Relaxed structures from a DFT study of the C vacancy at the C core of the Lomer edge dislocation in SiC (F-43m)

They can include metastable forms and reference structures, such as a clean host or a free molecule. Learned potentials proposed many of the starting structures, and made any amorphous part.

The defect in the dipole's cell (C279Si280), relaxed in r2SCAN:
559
Lattice="15.3561 -15.482 -1.5404 15.3562 15.482 1.5401 0 0 12.3218" pbc="T T T"
Si 15.467 -13.734 0.025
C 13.968 -12.695 -0.039
C 17.044 -12.665 0.012
Si 15.757 -9.387 0.001
Si 18.845 -9.427 0.003
Si 12.745 -9.322 -0.003
Si 9.735 -9.213 -0.002
C 14.281 -8.264 0
C 17.321 -8.298 0.001
C 20.442 -8.344 0.002
C 8.192 -8.197 -0.001
C 11.276 -8.212 -0.001
Si 6.638 -5.152 0
Si 9.72 -5.158 0
Si 12.732 -5.07 0
Si 15.729 -4.986 0
Si 18.819 -4.946 0
Si 21.961 -4.882 0
Si 25.105 -4.898 0
C 8.18 -4.173 0
C 11.193 -4.058 0
C 5.164 -4.047 0
C 14.162 -3.905 0
C 17.213 -3.859 0
C 20.336 -3.791 0
C 26.715 -3.819 0
C 23.532 -3.701 0
Si 7.034 -1.031 0
Si 9.332 -1.04 0
Si 12.194 -0.676 0
Si 28.697 -0.74 -0.001
Si 4.131 -0.63 0.001
Si 15.249 -0.582 0
Si 18.356 -0.515 0
Si 21.553 -0.369 0
Si 25.539 -0.395 -0.001
C 15.08 -14.898 1.501
Si 14.1 -11.574 1.536
C 15.678 -10.484 1.541
C 18.783 -10.54 1.548
C 12.693 -10.392 1.528
Si 8.185 -7.181 1.539
Si 11.273 -7.188 1.539
Si 14.287 -7.194 1.54
Si 17.327 -7.187 1.542
Si 20.438 -7.198 1.542
Si 23.542 -7.212 1.542
C 6.637 -6.172 1.539
C 9.734 -6.177 1.539
C 12.777 -6.118 1.54
C 15.787 -6.08 1.541
C 18.867 -6.072 1.541
C 21.987 -6.035 1.542
Si 8.177 -3.169 1.54
Si 5.226 -2.997 1.536
Si 11.12 -3.015 1.541
Si 14.037 -2.82 1.54
Si 17.093 -2.757 1.54
Si 20.252 -2.667 1.54
Si 23.531 -2.545 1.54
C 6.759 -2.042 1.54
C 9.599 -2.049 1.541
C 12.442 -1.758 1.54
C 3.9 -1.737 1.533
C 15.463 -1.67 1.54
C 18.558 -1.612 1.541
C 21.767 -1.484 1.541
C 25.292 -1.501 1.544
Si 6.258 1.448 1.538
Si 10.142 1.437 1.54
Si 3.116 1.628 1.524
Si 13.33 1.597 1.54
Si 16.422 1.661 1.54
Si 27.685 1.717 1.525
Si 19.445 1.756 1.54
Si 22.267 2.081 1.539
Si 24.851 2.074 1.539
C 8.203 2.414 1.542
C 11.6 2.654 1.54
C 14.767 2.755 1.54
C 17.822 2.828 1.54
C 20.712 3.044 1.539
C 26.421 3.02 1.533
C 23.562 3.314 1.539
Si 9.757 5.943 1.541
Si 6.634 5.951 1.542
Si 12.906 6.036 1.54
Si 15.986 6.084 1.54
Si 18.996 6.163 1.54
Si 22.004 6.275 1.539
C 8.192 7.111 1.541
C 11.3 7.123 1.54
C 14.418 7.174 1.54
C 17.455 7.218 1.54
C 20.461 7.278 1.54
Si 18.977 10.432 1.541
Si 12.889 10.518 1.54
Si 15.982 10.498 1.541
C 14.486 11.61 1.541
C 17.538 11.599 1.541
Si 15.847 14.972 1.542
Si 17.158 -11.599 1.557
Si 26.781 -2.717 1.561
C 28.424 -1.713 1.587
C 4.827 2.691 1.552
Si 17.639 12.72 3.049
Si 15.329 -13.806 3.076
C 13.922 -12.656 3.075
C 16.98 -12.712 3.08
Si 15.752 -9.391 3.082
Si 18.839 -9.429 3.085
Si 12.744 -9.328 3.076
Si 9.733 -9.214 3.077
C 14.277 -8.265 3.079
C 17.317 -8.299 3.082
C 20.438 -8.345 3.084
C 8.191 -8.198 3.078
C 11.276 -8.215 3.077
Si 6.641 -5.154 3.078
Si 9.723 -5.161 3.08
Si 12.732 -5.071 3.08
Si 15.729 -4.986 3.081
Si 18.819 -4.945 3.081
Si 21.963 -4.881 3.081
Si 25.107 -4.9 3.089
C 8.183 -4.175 3.08
C 11.194 -4.059 3.081
C 5.168 -4.047 3.076
C 14.162 -3.906 3.08
C 17.213 -3.859 3.081
C 20.337 -3.79 3.081
C 26.718 -3.827 3.096
C 23.536 -3.7 3.082
Si 7.033 -1.035 3.079
Si 9.334 -1.038 3.08
Si 4.171 -0.665 3.074
Si 12.196 -0.676 3.08
Si 1.126 -0.578 3.071
Si 15.25 -0.582 3.08
Si 28.705 -0.551 3.064
Si 18.356 -0.515 3.081
Si 21.551 -0.367 3.08
Si 25.53 -0.378 3.078
C 5.9 0.386 3.078
C 10.478 0.377 3.08
C 2.802 0.534 3.072
C 13.577 0.514 3.08
C 16.666 0.575 3.081
C 19.764 0.671 3.081
C 27.331 0.662 3.077
C 22.73 1.065 3.08
C 24.367 1.062 3.081
Si 8.198 3.581 3.082
Si 4.934 3.778 3.086
Si 11.472 3.759 3.08
Si 14.612 3.848 3.081
Si 17.662 3.917 3.081
Si 20.614 4.098 3.079
Si 26.491 4.083 3.073
Si 23.551 4.282 3.078
C 6.612 4.796 3.087
C 9.785 4.783 3.082
C 12.975 4.918 3.081
C 16.071 4.991 3.081
C 19.059 5.107 3.08
C 22.02 5.267 3.079
C 25.087 5.258 3.076
Si 11.291 8.269 3.082
Si 14.403 8.286 3.081
Si 17.441 8.29 3.08
Si 20.453 8.304 3.079
C 9.734 9.434 3.083
C 12.855 9.396 3.083
C 15.937 9.4 3.08
C 18.944 9.375 3.077
Si 14.576 12.687 3.106
C 16.156 13.84 3.083
C 15.072 -14.903 4.621
Si 14.08 -11.564 4.621
Si 17.133 -11.622 4.621
C 18.766 -10.552 4.621
C 15.668 -10.487 4.621
C 12.681 -10.381 4.62
Si 8.187 -7.184 4.62
Si 11.274 -7.193 4.62
Si 14.286 -7.195 4.62
Si 17.326 -7.187 4.621
Si 20.438 -7.197 4.621
Si 23.543 -7.213 4.623
C 6.639 -6.173 4.619
C 9.736 -6.18 4.62
C 12.776 -6.12 4.62
C 15.786 -6.081 4.621
C 18.867 -6.071 4.621
C 21.989 -6.034 4.621
Si 8.184 -3.172 4.62
Si 5.245 -3.009 4.619
Si 11.122 -3.015 4.62
Si 14.039 -2.82 4.62
Si 17.095 -2.757 4.621
Si 20.255 -2.666 4.621
Si 26.822 -2.683 4.62
Si 23.54 -2.544 4.62
C 6.769 -2.045 4.621
C 9.602 -2.047 4.62
C 12.444 -1.758 4.62
C 3.926 -1.749 4.619
C 15.464 -1.67 4.621
C 18.559 -1.611 4.621
C 28.529 -1.62 4.622
C 21.772 -1.482 4.621
C 25.315 -1.488 4.621
Si 6.237 1.438 4.619
Si 10.142 1.435 4.62
Si 3.056 1.603 4.616
Si 13.329 1.597 4.62
Si 16.42 1.661 4.621
Si 27.653 1.747 4.617
Si 19.442 1.757 4.621
Si 22.258 2.083 4.62
Si 24.836 2.08 4.62
C 8.191 2.41 4.621
C 4.787 2.664 4.621
C 11.598 2.654 4.62
C 14.766 2.755 4.621
C 17.819 2.828 4.621
C 20.705 3.046 4.621
C 26.393 3.039 4.619
C 23.549 3.319 4.62
Si 9.755 5.942 4.622
Si 6.63 5.95 4.624
Si 12.906 6.035 4.621
Si 15.987 6.084 4.621
Si 18.995 6.163 4.62
Si 22.003 6.276 4.619
C 8.19 7.11 4.624
C 11.299 7.122 4.622
C 14.419 7.174 4.621
C 17.456 7.219 4.62
C 20.46 7.278 4.619
Si 18.98 10.432 4.611
Si 12.893 10.512 4.63
Si 15.993 10.492 4.622
C 14.496 11.594 4.638
C 17.542 11.607 4.602
Si 15.328 -13.806 6.166
C 13.922 -12.656 6.166
C 16.979 -12.712 6.162
Si 15.752 -9.391 6.159
Si 18.839 -9.429 6.156
Si 12.744 -9.328 6.164
Si 9.732 -9.213 6.163
C 14.277 -8.265 6.161
C 17.317 -8.299 6.16
C 20.438 -8.345 6.158
C 8.19 -8.197 6.162
C 11.276 -8.215 6.164
Si 6.646 -5.157 6.161
Si 9.725 -5.162 6.16
Si 12.733 -5.071 6.161
Si 15.73 -4.986 6.161
Si 18.82 -4.945 6.161
Si 21.966 -4.88 6.161
Si 25.117 -4.891 6.161
C 8.186 -4.176 6.16
C 5.175 -4.053 6.161
C 11.195 -4.059 6.16
C 14.162 -3.906 6.161
C 17.214 -3.859 6.161
C 20.339 -3.79 6.161
C 26.745 -3.802 6.161
C 23.543 -3.697 6.161
Si 7.036 -1.036 6.161
Si 9.336 -1.038 6.161
Si 4.177 -0.671 6.161
Si 12.197 -0.677 6.161
Si 1.131 -0.579 6.162
Si 15.25 -0.582 6.161
Si 18.356 -0.515 6.161
Si 28.733 -0.523 6.161
Si 21.551 -0.366 6.161
Si 25.537 -0.372 6.161
C 5.898 0.382 6.161
C 10.479 0.377 6.161
C 2.8 0.525 6.162
C 13.577 0.514 6.161
C 16.666 0.575 6.161
C 19.763 0.671 6.161
C 27.331 0.667 6.161
C 22.728 1.066 6.161
C 24.365 1.063 6.161
Si 8.191 3.576 6.161
Si 4.914 3.766 6.161
Si 11.47 3.758 6.161
Si 14.612 3.848 6.161
Si 17.661 3.917 6.161
Si 20.612 4.099 6.161
Si 26.482 4.093 6.16
Si 23.546 4.285 6.161
C 6.6 4.786 6.161
C 9.781 4.78 6.161
C 12.974 4.917 6.161
C 16.071 4.991 6.161
C 19.057 5.108 6.161
C 22.015 5.27 6.161
C 25.078 5.264 6.161
Si 11.293 8.267 6.164
Si 14.407 8.284 6.162
Si 17.445 8.288 6.161
Si 20.454 8.304 6.158
C 9.736 9.433 6.166
C 12.859 9.392 6.167
C 15.944 9.398 6.162
C 18.947 9.377 6.155
Si 14.633 12.715 6.162
Si 17.685 12.671 6.156
C 16.261 13.822 6.16
C 15.079 -14.898 7.741
Si 14.1 -11.573 7.705
Si 17.158 -11.598 7.684
C 15.677 -10.484 7.701
C 18.782 -10.54 7.694
C 12.693 -10.392 7.712
Si 8.186 -7.182 7.703
Si 11.273 -7.188 7.702
Si 14.287 -7.194 7.701
Si 17.327 -7.187 7.7
Si 20.439 -7.199 7.699
Si 23.542 -7.214 7.697
C 6.638 -6.172 7.703
C 9.735 -6.177 7.702
C 12.777 -6.118 7.701
C 15.787 -6.08 7.701
C 18.868 -6.071 7.7
C 21.989 -6.035 7.7
Si 8.184 -3.172 7.701
Si 5.245 -3.009 7.703
Si 11.122 -3.015 7.701
Si 14.039 -2.82 7.701
Si 17.095 -2.757 7.701
Si 20.255 -2.666 7.701
Si 26.822 -2.683 7.701
Si 23.539 -2.544 7.701
C 6.769 -2.045 7.701
C 9.601 -2.047 7.701
C 12.444 -1.758 7.701
C 3.926 -1.749 7.704
C 15.464 -1.67 7.701
C 18.559 -1.611 7.701
C 28.528 -1.62 7.699
C 21.771 -1.482 7.701
C 25.315 -1.488 7.7
Si 6.237 1.438 7.703
Si 10.142 1.435 7.701
Si 3.056 1.603 7.707
Si 13.329 1.597 7.701
Si 16.42 1.661 7.701
Si 27.653 1.747 7.704
Si 19.442 1.757 7.701
Si 22.258 2.083 7.701
Si 24.836 2.08 7.701
C 8.191 2.41 7.701
C 4.786 2.664 7.701
C 11.598 2.653 7.701
C 14.766 2.755 7.701
C 17.819 2.828 7.701
C 20.705 3.047 7.701
C 26.393 3.04 7.702
C 23.549 3.319 7.701
Si 6.629 5.949 7.699
Si 9.755 5.94 7.7
Si 12.906 6.034 7.701
Si 15.988 6.083 7.702
Si 18.996 6.164 7.702
Si 22.002 6.277 7.702
C 8.188 7.107 7.699
C 11.299 7.119 7.701
C 14.421 7.172 7.701
C 17.458 7.218 7.702
C 20.459 7.282 7.702
Si 18.992 10.419 7.702
Si 12.909 10.523 7.701
Si 16 10.492 7.702
C 14.514 11.616 7.701
C 17.562 11.585 7.702
Si 15.467 -13.733 9.215
C 17.044 -12.664 9.229
Si 15.757 -9.387 9.24
Si 18.845 -9.427 9.238
Si 12.745 -9.322 9.244
Si 9.735 -9.212 9.243
C 14.281 -8.264 9.241
C 17.321 -8.298 9.24
C 20.442 -8.344 9.24
C 8.192 -8.197 9.243
C 11.276 -8.212 9.242
Si 6.64 -5.153 9.244
Si 9.722 -5.159 9.242
Si 12.732 -5.07 9.241
Si 15.73 -4.986 9.241
Si 18.819 -4.946 9.241
Si 21.962 -4.882 9.24
Si 25.106 -4.901 9.232
C 8.182 -4.174 9.242
C 11.194 -4.058 9.241
C 5.167 -4.047 9.246
C 14.162 -3.905 9.241
C 17.213 -3.859 9.241
C 20.337 -3.791 9.241
C 26.717 -3.828 9.225
C 23.535 -3.7 9.239
Si 7.033 -1.035 9.243
Si 9.334 -1.038 9.242
Si 4.17 -0.665 9.249
Si 12.196 -0.676 9.241
Si 15.25 -0.582 9.241
Si 18.355 -0.515 9.242
Si 21.551 -0.367 9.242
Si 25.53 -0.378 9.243
C 5.899 0.386 9.244
C 10.478 0.377 9.242
C 13.577 0.514 9.241
C 16.666 0.575 9.242
C 19.764 0.671 9.241
C 27.33 0.662 9.244
C 22.729 1.065 9.241
C 24.366 1.062 9.241
Si 8.197 3.58 9.24
Si 4.933 3.777 9.237
Si 11.472 3.758 9.242
Si 14.613 3.848 9.242
Si 17.663 3.917 9.242
Si 20.614 4.098 9.242
Si 26.491 4.083 9.248
Si 23.55 4.283 9.243
C 6.611 4.795 9.236
C 9.784 4.781 9.24
C 12.976 4.918 9.242
C 16.072 4.991 9.242
C 19.059 5.107 9.242
C 22.019 5.268 9.243
C 25.086 5.259 9.245
Si 11.293 8.267 9.238
Si 14.407 8.284 9.241
Si 17.445 8.288 9.243
Si 20.454 8.304 9.245
C 9.735 9.432 9.236
C 12.859 9.392 9.236
C 15.944 9.398 9.241
C 18.946 9.378 9.248
Si 14.633 12.715 9.241
Si 17.685 12.671 9.247
C 16.261 13.822 9.244
C 13.969 -12.695 9.279
Si 1.125 -0.578 9.253
Si 28.704 -0.551 9.257
C 2.801 0.534 9.252
C 28.422 -1.714 10.734
Si 14.102 -11.558 10.781
Si 17.17 -11.588 10.782
C 15.684 -10.48 10.782
C 18.79 -10.538 10.782
C 12.694 -10.384 10.781
Si 8.185 -7.181 10.782
Si 11.273 -7.187 10.782
Si 14.288 -7.193 10.781
Si 17.328 -7.187 10.782
Si 20.439 -7.199 10.781
Si 23.542 -7.213 10.78
C 6.637 -6.172 10.783
C 9.734 -6.176 10.782
C 12.777 -6.118 10.781
C 15.788 -6.08 10.782
C 18.868 -6.072 10.782
C 21.987 -6.036 10.781
Si 8.176 -3.168 10.782
Si 5.226 -2.997 10.787
Si 11.12 -3.015 10.781
Si 14.037 -2.82 10.782
Si 17.093 -2.757 10.782
Si 20.252 -2.667 10.782
Si 26.78 -2.717 10.76
Si 23.53 -2.546 10.781
C 6.758 -2.042 10.782
C 9.599 -2.049 10.78
C 12.442 -1.758 10.782
C 3.899 -1.737 10.79
C 15.463 -1.67 10.782
C 18.557 -1.612 10.782
C 21.767 -1.484 10.781
C 25.291 -1.501 10.777
Si 6.257 1.447 10.784
Si 10.141 1.437 10.782
Si 3.115 1.628 10.8
Si 13.33 1.597 10.782
Si 16.422 1.661 10.782
Si 27.685 1.717 10.796
Si 19.445 1.757 10.782
Si 22.267 2.081 10.783
Si 24.85 2.074 10.782
C 8.203 2.413 10.78
C 4.826 2.691 10.77
C 11.6 2.653 10.782
C 14.767 2.755 10.782
C 17.822 2.828 10.782
C 20.712 3.044 10.782
C 26.421 3.02 10.788
C 23.561 3.314 10.782
Si 9.757 5.942 10.78
Si 6.633 5.951 10.779
Si 12.906 6.035 10.781
Si 15.987 6.084 10.782
Si 18.996 6.163 10.783
Si 22.004 6.276 10.783
C 8.192 7.11 10.779
C 11.3 7.122 10.78
C 14.419 7.174 10.782
C 17.456 7.219 10.783
C 20.461 7.278 10.784
Si 18.979 10.433 10.792
Si 12.893 10.512 10.773
Si 15.992 10.492 10.782
C 14.495 11.594 10.765
C 17.541 11.607 10.802
C 5.927 0.397 12.322
C 10.477 0.376 12.322
C 13.577 0.514 12.322
C 2.891 0.644 12.323
C 16.667 0.575 12.322
C 27.395 0.619 12.321
C 19.766 0.67 12.322
C 22.737 1.059 12.322
C 24.382 1.056 12.321
Si 8.202 3.58 12.322
Si 4.941 3.777 12.322
Si 11.474 3.759 12.322
Si 14.613 3.848 12.322
Si 17.663 3.916 12.322
Si 20.616 4.098 12.322
Si 26.496 4.085 12.321
Si 23.554 4.282 12.322
C 6.616 4.796 12.322
C 9.787 4.783 12.322
C 12.976 4.919 12.322
C 16.072 4.991 12.322
C 19.06 5.106 12.322
C 22.022 5.266 12.322
C 25.089 5.259 12.322
Si 11.291 8.269 12.321
Si 14.403 8.286 12.322
Si 17.441 8.29 12.324
Si 20.452 8.304 12.323
C 9.734 9.434 12.319
C 12.855 9.396 12.32
C 15.937 9.4 12.323
C 18.944 9.375 12.326
Si 14.574 12.687 12.297
C 16.154 13.84 12.322
Si 17.638 12.72 12.355
